Relaxed point defects in Y3BiO6 (R-3)

Each is one defect in a periodic cell, named by the atoms that it adds and removes. Nearby atoms may have rearranged, and its site needn't be the most stable one. Unless it was free, the lattice is the bulk crystal's, which may come from another functional.

Ag in place of one Y atom (AgBi6O36Y17, charge +1, atomic moments summing to 0.9 μB), loosely relaxed in r2SCAN:
60
Lattice="4.843 -8.3884 0 -4.843 -8.3884 0 0 0 -11.4793" pbc="T T T"
Bi -0.017 -16.741 -11.46
O -1.231 -12.569 -10.788
O 2.002 -11.44 -10.659
O -0.818 -9.251 -10.612
O 3.117 -8.354 -10.3
O -3.697 -7.157 -10.218
Y 0.92 -7.802 -10.067
Y -2.396 -5.271 -10.069
Y 1.496 -3.705 -10.091
O 0.601 -1.523 -10.132
Bi -0.017 -11.263 -9.478
O 1.578 -5.81 -9.219
O -0.641 -3.997 -9.174
Y 3.331 -10.284 -9.08
Y -2.469 -8.719 -9.075
O -1.085 -6.916 -9.098
Ag -0.976 -14.492 -8.939
O -2.227 -10.922 -8.465
O 1.333 -9.371 -8.457
O 1.059 -13.042 -8.428
Bi -0.001 -5.569 -7.661
O 3.684 -10.033 -6.863
O -2.838 -8.557 -6.848
O -0.808 -14.95 -6.648
Y 0.895 -13.427 -6.274
Y 1.501 -9.258 -6.26
Y -2.404 -10.844 -6.247
O 0.636 -7.12 -6.159
O 1.022 -4.264 -6.154
O -1.646 -5.357 -6.139
Bi -0.001 -16.749 -5.659
O -0.63 -9.581 -5.463
O -1.056 -12.49 -5.402
O 1.695 -11.415 -5.424
Y -1.485 -7.5 -5.236
Y 2.407 -5.913 -5.233
Y -0.914 -3.329 -5.237
O 2.675 -8.202 -4.553
O -3.563 -6.64 -4.565
O 0.928 -2.004 -4.578
Bi 0.012 -11.147 -3.868
O -1.289 -7.414 -3.007
O 2.191 -5.815 -3.009
O -0.934 -3.562 -3.019
Y 2.425 -8.041 -2.354
Y -3.332 -6.473 -2.375
Y 0.897 -2.247 -2.388
O 0.647 -12.78 -2.261
O -1.717 -10.909 -2.236
O 1.067 -9.809 -2.158
Bi -0.006 -5.583 -1.98
O -0.606 -15.244 -1.376
Y -1.453 -13.025 -1.414
Y 2.35 -11.495 -1.381
O 3.862 -9.654 -1.404
O -3.245 -8.615 -1.367
Y -0.905 -8.979 -1.341
O 0.779 -7.385 -0.802
O -1.989 -5.354 -0.818
O 1.151 -3.974 -0.83

Ta in place of one Y atom (Bi6O36TaY17, charge +2), loosely relaxed in r2SCAN:
60
Lattice="4.843 -8.3884 0 -4.843 -8.3884 0 0 0 -11.4793" pbc="T T T"
O 2.112 -11.354 -10.666
O -0.843 -9.253 -10.677
O -1.122 -13.183 -10.594
Y -2.405 -5.24 -10.054
Y 0.91 -7.754 -10.041
Y 1.472 -3.681 -10.028
O 0.662 -1.564 -9.931
O -3.98 -6.949 -9.756
O 3.24 -7.92 -9.698
Bi 0.018 -11.118 -9.6
O -1.064 -6.902 -9.271
O -0.624 -3.99 -9.218
Ta -0.904 -14.548 -9.094
Y 3.437 -10.265 -9.062
Y -2.486 -8.688 -9.067
O 1.906 -5.791 -9.126
O 0.65 -13.124 -8.49
O -2.04 -10.939 -8.464
O 1.216 -9.515 -8.498
Bi 0.008 -5.579 -7.6
O -0.963 -14.806 -7.188
O 3.641 -10.11 -6.871
O -2.763 -8.61 -6.877
Y 0.891 -13.403 -6.277
Y -2.357 -10.879 -6.259
Y 1.456 -9.304 -6.246
O -1.701 -5.359 -6.16
O 0.628 -7.186 -6.075
O 1.023 -4.228 -6.033
Bi 0.022 -0.05 -5.779
O -1.055 -12.59 -5.438
O 1.68 -11.448 -5.429
O -0.649 -9.617 -5.403
Y -1.473 -7.51 -5.242
Y 2.355 -5.908 -5.226
Y -0.938 -3.375 -5.22
O 2.785 -8.184 -4.668
O -3.655 -6.684 -4.66
O 0.823 -1.793 -4.629
Bi -0.011 -11.211 -3.815
O -1.21 -7.284 -3.03
O 2.058 -5.792 -3.037
O -0.837 -3.707 -3.013
Y 2.462 -8.084 -2.459
Y -3.364 -6.477 -2.444
Y 0.929 -2.242 -2.405
O 1.057 -9.844 -2.272
O 0.644 -12.777 -2.219
O -1.693 -10.956 -2.222
Bi 0.002 -5.603 -1.873
O -0.632 -15.221 -1.648
O 3.814 -9.736 -1.551
O -3.155 -8.618 -1.505
Y -1.463 -13.135 -1.399
Y 2.382 -11.51 -1.406
Y -0.887 -8.958 -1.406
O 0.932 -7.493 -0.751
O -2.09 -5.398 -0.747
O 1.266 -3.922 -0.734
Bi -0.008 -16.756 -0.077

Ta in place of one Y atom (Bi6O36TaY17), loosely relaxed in r2SCAN:
60
Lattice="4.843 -8.3884 0 -4.843 -8.3884 0 0 0 -11.4793" pbc="T T T"
O -1.138 -13.392 -10.673
O -0.972 -9.01 -10.685
O 2.257 -11.374 -10.629
Y 0.863 -7.741 -10.072
Y -2.396 -5.196 -10.052
Y 1.512 -3.688 -10.07
O 0.66 -1.552 -10.079
O 3.289 -7.936 -9.835
O -3.928 -7.022 -9.762
Ta -0.907 -14.608 -9.161
O 1.886 -5.817 -9.15
O -0.55 -3.987 -9.217
Y 3.46 -10.24 -9.13
Y -2.501 -8.665 -9.103
O -1.06 -6.828 -9.147
Bi -0.016 -11.112 -8.864
O 0.669 -13.288 -8.558
O 1.396 -9.227 -8.535
O -2.311 -10.982 -8.423
Bi 0.055 -5.54 -7.61
O -1.003 -14.8 -7.211
O 3.643 -10.142 -6.889
O -2.71 -8.618 -6.867
Y 0.877 -13.301 -6.31
Y 1.408 -9.355 -6.306
Y -2.288 -10.878 -6.226
O -1.706 -5.302 -6.191
O 0.622 -7.2 -6.073
O 1.073 -4.21 -5.931
Bi 0.015 -0.044 -5.823
O -1.031 -12.627 -5.338
O 1.733 -11.427 -5.287
Y -1.473 -7.472 -5.267
O -0.665 -9.564 -5.245
Y 2.368 -5.931 -5.247
Y -0.909 -3.354 -5.209
O 2.812 -8.209 -4.688
O -3.664 -6.655 -4.709
O 0.815 -1.749 -4.621
Bi 0.018 -11.192 -3.759
O -1.207 -7.239 -3.053
O 2.033 -5.815 -3.059
O -0.828 -3.691 -2.997
Y 2.466 -8.096 -2.487
Y -3.352 -6.456 -2.499
Y 0.943 -2.246 -2.414
O 0.669 -12.775 -2.179
O -1.687 -10.959 -2.191
O 1.07 -9.848 -2.217
Bi 0.009 -5.604 -1.895
O -0.622 -15.224 -1.785
O -3.143 -8.613 -1.622
O 3.829 -9.73 -1.549
Y -1.441 -13.152 -1.408
Y -0.895 -8.951 -1.362
Y 2.388 -11.5 -1.324
O 0.955 -7.478 -0.804
O 1.286 -3.933 -0.774
O -2.093 -5.43 -0.74
Bi -4.801 -8.333 -0.131

Ta in place of one Y atom (Bi6O36TaY17, charge -2), loosely relaxed in r2SCAN:
60
Lattice="4.843 -8.3884 0 -4.843 -8.3884 0 0 0 -11.4793" pbc="T T T"
O -1.439 -13.595 -10.85
O 2.264 -11.373 -10.813
O -1.079 -8.992 -10.725
Y 1.549 -3.722 -10.159
Y -2.418 -5.128 -10.061
O 0.552 -1.5 -10.131
Y 0.785 -7.861 -10
O 3.182 -7.929 -10.03
O -0.445 -4.11 -9.563
O 0.777 -15.134 -9.434
Ta -1.115 -14.62 -9.123
Y 3.298 -10.462 -9.102
Y -2.561 -8.733 -9.08
O -1.125 -6.885 -9.074
O 1.736 -5.871 -8.996
Bi -0.182 -11.622 -8.703
O 1.528 -9.185 -8.453
O -2.534 -10.93 -8.447
O 2.046 -12.462 -8.143
Bi -0.117 -5.454 -7.644
O -0.987 -14.868 -7.194
O 3.743 -10.175 -6.862
O -2.728 -8.622 -6.849
Y 1.027 -13.264 -6.289
Y -2.252 -10.932 -6.279
Y 1.456 -9.331 -6.331
O 0.614 -7.153 -6.216
O 1.127 -4.221 -5.951
Bi -4.787 -8.453 -5.834
O -1.618 -5.349 -5.836
O 1.763 -11.399 -5.255
O -0.618 -9.584 -5.345
Y -1.444 -7.504 -5.257
Y 2.377 -5.956 -5.308
O -0.982 -12.682 -5.232
Y -0.856 -3.344 -5.187
O 2.754 -8.216 -4.688
O -3.637 -6.724 -4.706
O 0.871 -1.761 -4.6
Bi 0.013 -11.178 -3.788
O -1.177 -7.289 -3.061
O 1.978 -5.845 -3.104
O -0.822 -3.589 -2.981
Y 2.431 -8.061 -2.484
Y -3.367 -6.485 -2.528
Y 0.941 -2.192 -2.385
O 0.655 -12.78 -2.245
O -1.689 -10.948 -2.202
O 1.079 -9.825 -2.207
O -0.637 -15.239 -1.875
Bi -0.022 -5.607 -1.882
O -3.151 -8.604 -1.66
Y -1.485 -13.183 -1.506
Y 2.391 -11.495 -1.407
O 3.844 -9.625 -1.443
Y -0.922 -8.948 -1.38
O 1.262 -3.906 -0.873
O 0.873 -7.45 -0.79
O -2.122 -5.474 -0.811
Bi 0.03 -16.644 -0.078

Ta in place of one Y atom (Bi6O36TaY17, charge -4), loosely relaxed in r2SCAN:
60
Lattice="4.843 -8.3884 0 -4.843 -8.3884 0 0 0 -11.4793" pbc="T T T"
O -0.629 -14.106 -10.87
O -1.162 -8.863 -10.77
O 2.828 -8.431 -10.779
O 2.43 -11.4 -10.715
O 0.564 -1.635 -10.256
Y 0.762 -7.784 -10.154
Y -2.14 -5.063 -10.053
Y 1.346 -3.647 -10.037
O 2.009 -5.881 -9.278
Y 3.371 -9.993 -9.203
Y -2.686 -8.672 -9.057
Ta -0.909 -14.497 -9.021
O -1.173 -6.874 -8.975
Bi -0.425 -11.615 -8.885
O -0.593 -3.865 -8.876
O -0.025 -16.233 -8.815
O 1.042 -13.76 -8.599
O -2.522 -10.776 -8.385
O 1.521 -8.885 -8.399
Bi 0.109 -5.606 -7.557
O -1.077 -14.615 -6.919
O 3.677 -9.996 -6.876
O -2.744 -8.569 -6.812
Y 0.875 -13.321 -6.37
Y 1.481 -9.216 -6.304
Y -2.322 -10.822 -6.195
O -1.606 -5.306 -6.217
Bi -0.003 -16.71 -5.944
O 0.64 -7.118 -5.89
O 1.094 -4.194 -5.907
O 1.735 -11.423 -5.621
O -0.619 -9.566 -5.43
Y -1.472 -7.459 -5.263
Y -0.915 -3.273 -5.293
O -0.999 -12.493 -5.155
Y 2.392 -5.863 -5.088
O -3.613 -6.529 -4.764
O 0.86 -1.723 -4.701
O 2.784 -8.2 -4.596
Bi 0.149 -11.114 -3.837
O -1.299 -7.422 -3.14
O -1.009 -3.358 -3.128
O 2.229 -5.762 -2.943
O -1.609 -10.943 -2.496
Y -3.273 -6.509 -2.544
Y 0.938 -2.227 -2.478
Y 2.454 -8.003 -2.383
O 0.736 -12.729 -2.315
O 1.096 -9.786 -2.024
O -0.525 -15.278 -1.867
O -3.19 -8.686 -1.741
Y -1.296 -13.165 -1.465
O 3.941 -9.63 -1.515
Y -0.993 -8.925 -1.469
Y 2.42 -11.388 -1.389
Bi -0.035 -5.424 -1.106
O 0.736 -7.434 -0.933
O -2.323 -5.624 -0.697
O 1.672 -3.742 -0.719
Bi 0.004 -16.59 -0.102

Ta in place of one Y atom (Bi6O36TaY17, charge -3, atomic moments summing to 0.7 μB), loosely relaxed in r2SCAN:
60
Lattice="4.843 -8.3884 0 -4.843 -8.3884 0 0 0 -11.4793" pbc="T T T"
O -0.6 -14.106 -10.863
O -1.16 -8.9 -10.764
O 2.837 -8.451 -10.777
O 2.385 -11.385 -10.684
O 0.581 -1.614 -10.27
Y 0.776 -7.839 -10.143
Y -2.196 -5.06 -10.07
Y 1.379 -3.609 -10.038
O 1.987 -5.886 -9.339
Y 3.386 -10.005 -9.194
O -1.148 -6.846 -9.061
Ta -0.925 -14.489 -9.009
Y -2.682 -8.656 -9.05
O -0.566 -3.904 -8.98
Bi -0.427 -11.616 -8.872
O -0.024 -16.221 -8.83
O 1.034 -13.753 -8.587
O -2.522 -10.759 -8.377
O 1.541 -8.902 -8.381
Bi 0.108 -5.609 -7.582
O -1.099 -14.614 -6.933
O 3.692 -10.032 -6.863
O -2.724 -8.55 -6.802
Y 0.873 -13.321 -6.353
Y 1.475 -9.232 -6.279
Y -2.321 -10.821 -6.182
O -1.606 -5.306 -6.232
Bi -0.001 -16.722 -5.942
O 0.632 -7.121 -5.906
O 1.087 -4.197 -5.922
O 1.746 -11.432 -5.554
O -0.635 -9.553 -5.361
Y -0.903 -3.296 -5.265
Y -1.465 -7.442 -5.234
O -1.02 -12.514 -5.144
Y 2.379 -5.869 -5.095
O -3.603 -6.535 -4.743
O 0.839 -1.726 -4.684
O 2.785 -8.19 -4.597
Bi 0.124 -11.133 -3.803
O -1.222 -7.251 -3.069
O -0.917 -3.494 -3.048
O 2.11 -5.758 -2.912
Y -3.311 -6.471 -2.526
Y 0.96 -2.192 -2.456
O -1.619 -10.938 -2.418
Y 2.45 -8.036 -2.377
O 0.707 -12.725 -2.26
O 1.1 -9.803 -2.04
O -0.569 -15.257 -1.876
O -3.165 -8.633 -1.773
Bi -0.001 -5.491 -1.566
O 3.942 -9.631 -1.534
Y -1.319 -13.17 -1.419
Y -0.984 -8.913 -1.44
Y 2.433 -11.408 -1.346
O 0.743 -7.43 -0.911
O -2.227 -5.518 -0.753
O 1.585 -3.81 -0.736
Bi -0.011 -16.581 -0.096

Ta in place of one Y atom (Bi6O36TaY17, charge -1, atomic moments summing to 0.7 μB), loosely relaxed in r2SCAN:
60
Lattice="4.843 -8.3884 0 -4.843 -8.3884 0 0 0 -11.4793" pbc="T T T"
O -1.368 -13.536 -10.769
O 2.294 -11.369 -10.819
O -1.071 -9.048 -10.696
Y -2.405 -5.138 -10.08
Y 1.541 -3.69 -10.146
O 0.563 -1.521 -10.115
Y 0.74 -7.879 -10.011
O 3.154 -8.004 -9.854
O 0.762 -15.13 -9.534
O -0.445 -4.085 -9.516
Ta -1.143 -14.681 -9.174
Y 3.327 -10.478 -9.093
Y -2.59 -8.698 -9.089
O -1.134 -6.887 -9.116
O 1.721 -5.88 -9.044
Bi -0.086 -11.491 -8.691
O -2.439 -10.906 -8.466
O 1.352 -9.375 -8.484
O 2.022 -12.49 -8.156
Bi -0.117 -5.473 -7.636
O -0.945 -14.755 -7.241
O 3.702 -10.139 -6.864
O -2.721 -8.61 -6.854
Y 1.029 -13.256 -6.291
Y -2.24 -10.913 -6.286
Y 1.451 -9.34 -6.301
O 0.632 -7.165 -6.22
O 1.118 -4.204 -5.996
Bi -4.788 -8.424 -5.837
O -1.616 -5.341 -5.839
O -0.988 -12.656 -5.268
O -0.617 -9.574 -5.325
Y 2.383 -5.924 -5.312
O 1.766 -11.396 -5.242
Y -1.444 -7.5 -5.24
Y -0.855 -3.33 -5.191
O 2.765 -8.19 -4.698
O -3.641 -6.715 -4.695
O 0.864 -1.736 -4.615
Bi -0.003 -11.178 -3.782
O 2.003 -5.833 -3.105
O -1.195 -7.309 -3.037
O -0.795 -3.629 -2.992
Y 2.429 -8.066 -2.498
Y -3.367 -6.48 -2.511
Y 0.944 -2.217 -2.405
O 0.643 -12.785 -2.239
O -1.695 -10.944 -2.198
O 1.068 -9.821 -2.224
Bi -0.021 -5.612 -1.883
O -0.642 -15.235 -1.832
O -3.172 -8.607 -1.59
Y -1.479 -13.174 -1.485
O 3.84 -9.656 -1.516
Y 2.393 -11.496 -1.425
Y -0.914 -8.959 -1.359
O 1.274 -3.922 -0.854
O 0.89 -7.468 -0.761
O -2.108 -5.454 -0.826
Bi 0.002 -16.703 -0.115

Ta in place of one Y atom (Bi6O36TaY17, charge +1, atomic moments summing to 0.7 μB), loosely relaxed in r2SCAN:
60
Lattice="4.843 -8.3884 0 -4.843 -8.3884 0 0 0 -11.4793" pbc="T T T"
O -1.159 -13.383 -10.609
O 2.162 -11.342 -10.635
O -0.854 -9.114 -10.622
Y 0.914 -7.714 -10.012
Y -2.408 -5.238 -10.028
Y 1.465 -3.695 -10.03
O 0.645 -1.565 -9.993
Bi -0.029 -11.125 -9.707
O 3.272 -7.933 -9.742
O -3.943 -7.011 -9.744
O -1.075 -6.859 -9.196
O -0.617 -3.988 -9.2
Ta -0.89 -14.597 -9.087
Y 3.422 -10.245 -9.066
Y -2.488 -8.692 -9.065
O 1.893 -5.803 -9.061
O 0.635 -13.215 -8.535
O -2.146 -10.973 -8.49
O 1.312 -9.333 -8.511
Bi 0.014 -5.564 -7.585
O -0.966 -14.837 -7.151
O 3.657 -10.113 -6.863
O -2.766 -8.617 -6.868
Y 0.883 -13.399 -6.307
Y -2.361 -10.885 -6.281
Y 1.455 -9.284 -6.294
O -1.715 -5.352 -6.134
O 0.62 -7.173 -6.037
O 1.028 -4.219 -5.979
Bi 0.012 -0.049 -5.771
O 1.675 -11.439 -5.463
O -1.046 -12.586 -5.438
O -0.65 -9.616 -5.426
Y -1.477 -7.512 -5.239
Y 2.36 -5.908 -5.224
Y -0.948 -3.366 -5.211
O 2.782 -8.186 -4.661
O -3.653 -6.677 -4.663
O 0.82 -1.792 -4.616
Bi 0.001 -11.195 -3.836
O -1.2 -7.299 -3.023
O 2.045 -5.787 -3.035
O -0.857 -3.705 -3.003
Y 2.461 -8.079 -2.452
Y -3.354 -6.476 -2.452
Y 0.927 -2.25 -2.404
O 0.66 -12.778 -2.256
O -1.698 -10.957 -2.277
O 1.059 -9.84 -2.267
Bi 0.01 -5.61 -1.869
O -0.62 -15.211 -1.701
O 3.809 -9.738 -1.545
O -3.138 -8.633 -1.519
Y -1.433 -13.113 -1.384
Y 2.361 -11.505 -1.373
Y -0.876 -8.988 -1.362
O 0.937 -7.485 -0.76
O -2.107 -5.402 -0.73
O 1.28 -3.929 -0.749
Bi 0.006 -16.747 -0.084

Ti in place of one Y atom (Bi6O36TiY17, charge +1), loosely relaxed in r2SCAN:
60
Lattice="4.843 -8.3884 0 -4.843 -8.3884 0 0 0 -11.4793" pbc="T T T"
O 2.066 -11.317 -10.75
O -0.91 -9.227 -10.683
O -1.14 -13.23 -10.528
Y 0.835 -7.816 -10.055
Y -2.422 -5.241 -10.048
Y 1.503 -3.714 -10.015
O 0.622 -1.579 -9.909
O 3.141 -8.052 -9.79
O 0.796 -15.256 -9.695
Bi 0.049 -11.205 -9.55
O -0.592 -4.031 -9.31
Ti -1.121 -14.741 -9.183
O -1.114 -6.912 -9.199
O 1.759 -5.89 -9.188
Y 3.363 -10.373 -9.06
Y -2.524 -8.702 -9.061
O 1.158 -9.517 -8.483
O -2.063 -10.95 -8.432
O 1.315 -12.6 -8.346
Bi -0.021 -5.575 -7.614
O -0.869 -14.696 -7.362
O 3.621 -10.139 -6.869
O -2.75 -8.617 -6.861
Y 0.946 -13.357 -6.346
Y -2.354 -10.88 -6.252
Y 1.459 -9.32 -6.245
O 0.647 -7.186 -6.109
O -1.671 -5.367 -6.051
O 1.043 -4.219 -6.002
Bi -4.816 -8.413 -5.821
O -1.026 -12.6 -5.493
O -0.635 -9.622 -5.395
O 1.697 -11.431 -5.32
Y -1.466 -7.51 -5.235
Y 2.371 -5.894 -5.242
Y -0.92 -3.365 -5.204
O 2.8 -8.163 -4.678
O -3.67 -6.724 -4.671
O 0.812 -1.743 -4.624
Bi -0.033 -11.237 -3.811
O 2.088 -5.784 -3.054
O -1.216 -7.287 -3.035
O -0.806 -3.679 -3.001
Y 2.469 -8.079 -2.46
Y -3.375 -6.492 -2.454
Y 0.928 -2.22 -2.382
O 1.056 -9.849 -2.324
O 0.635 -12.788 -2.215
O -1.704 -10.961 -2.174
Bi 0.003 -5.602 -1.875
O -0.641 -15.223 -1.626
O 3.814 -9.715 -1.523
O -3.156 -8.608 -1.518
Y 2.381 -11.506 -1.435
Y -0.899 -8.968 -1.402
Y -1.458 -13.143 -1.348
O 0.905 -7.508 -0.784
O -2.072 -5.4 -0.785
O 1.267 -3.938 -0.726
Bi 0.002 -16.736 -0.016

Ti in place of one Y atom (Bi6O36TiY17, charge -1), loosely relaxed in r2SCAN:
60
Lattice="4.843 -8.3884 0 -4.843 -8.3884 0 0 0 -11.4793" pbc="T T T"
O 2.327 -11.361 -10.818
O -1.036 -9.073 -10.68
O -1.265 -13.426 -10.594
Y -2.409 -5.182 -10.108
Y 1.549 -3.729 -10.092
O 0.571 -1.542 -10.102
Y 0.776 -7.856 -10.041
O 3.121 -8.07 -9.795
O 0.782 -15.227 -9.684
O -0.469 -4.059 -9.404
O -1.128 -6.875 -9.162
Ti 3.672 -6.375 -9.208
Y 3.372 -10.439 -9.124
Y -2.599 -8.659 -9.117
O 1.698 -5.924 -9.106
Bi -0.002 -11.323 -8.742
O -2.398 -10.893 -8.48
O 1.237 -9.46 -8.487
O 1.831 -12.622 -8.226
Bi -0.078 -5.521 -7.649
O -0.853 -14.586 -7.369
O 3.646 -10.154 -6.881
O -2.699 -8.603 -6.867
Y 0.99 -13.272 -6.304
Y -2.23 -10.905 -6.307
Y 1.447 -9.354 -6.258
O 0.648 -7.196 -6.176
O 1.11 -4.195 -6.01
Bi -4.786 -8.413 -5.866
O -1.635 -5.339 -5.881
O -1.007 -12.646 -5.296
O -0.627 -9.578 -5.296
Y 2.383 -5.909 -5.296
O 1.756 -11.397 -5.217
Y -1.451 -7.494 -5.235
Y -0.864 -3.341 -5.202
O 2.811 -8.177 -4.711
O -3.675 -6.74 -4.691
O 0.839 -1.701 -4.629
Bi -0.023 -11.198 -3.761
O 2.036 -5.81 -3.102
O -1.215 -7.304 -3.033
O -0.765 -3.652 -3.001
Y 2.449 -8.066 -2.505
Y -3.381 -6.489 -2.487
Y 0.938 -2.194 -2.395
O 1.057 -9.816 -2.254
O 0.64 -12.781 -2.202
O -1.704 -10.943 -2.161
Bi 0.002 -5.606 -1.902
O -0.656 -15.203 -1.766
O 3.826 -9.669 -1.589
O -3.18 -8.587 -1.531
Y -1.45 -13.158 -1.375
Y 2.404 -11.486 -1.434
Y -0.918 -8.957 -1.349
O -2.084 -5.44 -0.852
O 0.913 -7.48 -0.771
O 1.28 -3.94 -0.809
Bi 4.792 -8.305 -0.055

Ti in place of one Y atom (Bi6O36TiY17, charge -3), loosely relaxed in r2SCAN:
60
Lattice="4.843 -8.3884 0 -4.843 -8.3884 0 0 0 -11.4793" pbc="T T T"
O -1.469 -13.649 -10.891
O 2.241 -11.387 -10.823
O -1.054 -8.995 -10.735
Y 1.594 -3.806 -10.168
O 0.564 -1.473 -10.174
Y -2.446 -5.153 -10.072
O 3.161 -8.028 -10.019
Y 0.837 -7.853 -10.011
O -0.447 -4.111 -9.588
O 0.78 -15.166 -9.471
Ti -1.096 -14.64 -9.091
Y 3.297 -10.438 -9.148
Y -2.56 -8.736 -9.114
O -1.122 -6.884 -9.099
O 1.737 -5.897 -8.989
Bi -0.222 -11.67 -8.73
O -2.572 -10.95 -8.456
O 1.47 -9.244 -8.464
O 2 -12.495 -8.166
Bi -0.103 -5.458 -7.695
O -0.916 -14.875 -7.176
O 3.725 -10.194 -6.894
O -2.726 -8.628 -6.874
Y 0.998 -13.302 -6.317
Y -2.275 -10.936 -6.287
Y 1.441 -9.356 -6.346
O 0.609 -7.171 -6.239
O 1.119 -4.233 -5.963
Bi -4.803 -8.442 -5.879
O -1.634 -5.357 -5.849
O -0.63 -9.595 -5.359
Y 2.377 -5.973 -5.351
O 1.746 -11.412 -5.266
Y -1.448 -7.506 -5.281
O -0.997 -12.687 -5.243
Y -0.866 -3.356 -5.205
O 2.748 -8.232 -4.716
O -3.648 -6.746 -4.722
O 0.865 -1.775 -4.607
Bi -0.004 -11.194 -3.793
O -1.178 -7.292 -3.089
O 1.949 -5.859 -3.141
O -0.832 -3.588 -2.996
Y 2.429 -8.073 -2.506
Y -3.376 -6.507 -2.535
Y 0.922 -2.161 -2.369
O 0.655 -12.782 -2.256
O -1.698 -10.948 -2.198
O 1.066 -9.834 -2.228
O -0.651 -15.235 -1.948
Bi -0.021 -5.606 -1.91
O -3.144 -8.592 -1.663
Y -1.492 -13.202 -1.508
Y 2.389 -11.493 -1.417
O 3.819 -9.619 -1.45
Y -0.934 -8.946 -1.387
O 1.245 -3.912 -0.887
O 0.875 -7.449 -0.818
O -2.129 -5.48 -0.826
Bi -0.04 -16.573 -0.009

Ti in place of one Y atom (Bi6O36TiY17, charge -2, atomic moments summing to 0.7 μB), loosely relaxed in r2SCAN:
60
Lattice="4.843 -8.3884 0 -4.843 -8.3884 0 0 0 -11.4793" pbc="T T T"
O -1.398 -13.565 -10.767
O 2.283 -11.371 -10.818
O -1.03 -9.043 -10.69
Y -2.431 -5.165 -10.081
Y 1.575 -3.743 -10.132
O 0.576 -1.513 -10.135
Y 0.801 -7.863 -10.003
O 3.157 -8.026 -9.825
O 0.812 -15.199 -9.609
O -0.439 -4.082 -9.514
Ti -1.164 -14.691 -9.147
Y 3.332 -10.462 -9.114
Y -2.578 -8.677 -9.114
O -1.11 -6.876 -9.128
O 1.732 -5.893 -9
Bi -0.099 -11.5 -8.705
O -2.458 -10.913 -8.465
O 1.335 -9.406 -8.482
O 2.007 -12.512 -8.163
Bi -0.11 -5.468 -7.661
O -0.869 -14.758 -7.239
O 3.691 -10.157 -6.874
O -2.706 -8.607 -6.867
Y 1 -13.28 -6.318
Y -2.249 -10.909 -6.291
Y 1.445 -9.352 -6.305
O 0.625 -7.174 -6.217
O 1.115 -4.202 -5.995
Bi -4.792 -8.41 -5.868
O -1.631 -5.339 -5.834
O -0.998 -12.652 -5.281
O -0.621 -9.576 -5.318
Y 2.387 -5.931 -5.337
O 1.752 -11.395 -5.231
Y -1.451 -7.492 -5.246
Y -0.858 -3.332 -5.192
O 2.778 -8.193 -4.718
O -3.662 -6.732 -4.693
O 0.862 -1.73 -4.603
Bi -0.017 -11.188 -3.77
O 1.999 -5.829 -3.128
O -1.201 -7.307 -3.047
O -0.791 -3.628 -2.99
Y 2.442 -8.066 -2.509
Y -3.375 -6.491 -2.499
Y 0.929 -2.168 -2.373
O 0.646 -12.777 -2.22
O -1.701 -10.925 -2.166
O 1.059 -9.817 -2.244
O -0.649 -15.215 -1.855
Bi -0.007 -5.599 -1.897
Y -1.477 -13.178 -1.45
O 3.818 -9.646 -1.528
O -3.168 -8.574 -1.546
Y 2.399 -11.482 -1.423
Y -0.917 -8.942 -1.347
O 1.26 -3.918 -0.852
O 0.917 -7.464 -0.769
O -2.097 -5.444 -0.835
Bi -0.051 -16.629 -0.013

Ti in place of one Y atom (Bi6O36TiY17, atomic moments summing to 0.9 μB), loosely relaxed in r2SCAN:
60
Lattice="4.843 -8.3884 0 -4.843 -8.3884 0 0 0 -11.4793" pbc="T T T"
Bi -0.027 -16.676 -11.416
O 2.034 -11.319 -10.742
O -0.875 -9.239 -10.687
O -1.174 -13.261 -10.576
Y -2.416 -5.259 -10.054
Y 0.875 -7.811 -10.045
Y 1.498 -3.733 -10.018
O 0.635 -1.569 -9.96
O 3.111 -8.122 -9.8
O -3.889 -6.95 -9.704
Bi 0.041 -11.208 -9.545
O -0.602 -4.012 -9.34
O -1.076 -6.919 -9.213
Ti -1.101 -14.681 -9.106
Y 3.356 -10.346 -9.087
Y -2.491 -8.697 -9.069
O 1.689 -5.865 -9.119
O 1.123 -9.555 -8.461
O -2.083 -10.969 -8.43
O 1.261 -12.663 -8.338
Bi -0.047 -5.556 -7.635
O -0.81 -14.813 -7.158
O 3.611 -10.147 -6.885
O -2.742 -8.596 -6.859
Y 0.938 -13.371 -6.302
Y -2.364 -10.859 -6.244
Y 1.461 -9.318 -6.242
O 0.648 -7.178 -6.145
O -1.689 -5.353 -5.973
O 1.054 -4.221 -6.021
Bi -4.821 -8.38 -5.833
O -1.033 -12.569 -5.5
O -0.628 -9.606 -5.384
O 1.699 -11.404 -5.285
Y 2.395 -5.908 -5.286
Y -1.465 -7.499 -5.234
Y -0.907 -3.353 -5.194
O 2.792 -8.166 -4.678
O -3.685 -6.737 -4.651
O 0.848 -1.794 -4.592
Bi -0.036 -11.219 -3.804
O 2.075 -5.77 -3.083
O -1.22 -7.291 -3.04
O -0.813 -3.659 -2.989
Y 2.482 -8.062 -2.458
Y -3.379 -6.495 -2.435
O 1.058 -9.838 -2.326
Y 0.92 -2.182 -2.346
O 0.645 -12.772 -2.213
O -1.705 -10.947 -2.143
Bi 0.012 -5.587 -1.894
O -0.642 -15.204 -1.666
O 3.798 -9.7 -1.505
O -3.151 -8.586 -1.487
Y -1.46 -13.143 -1.364
Y 2.387 -11.497 -1.422
Y -0.907 -8.958 -1.396
O 0.908 -7.49 -0.788
O -2.065 -5.396 -0.787
O 1.256 -3.952 -0.738
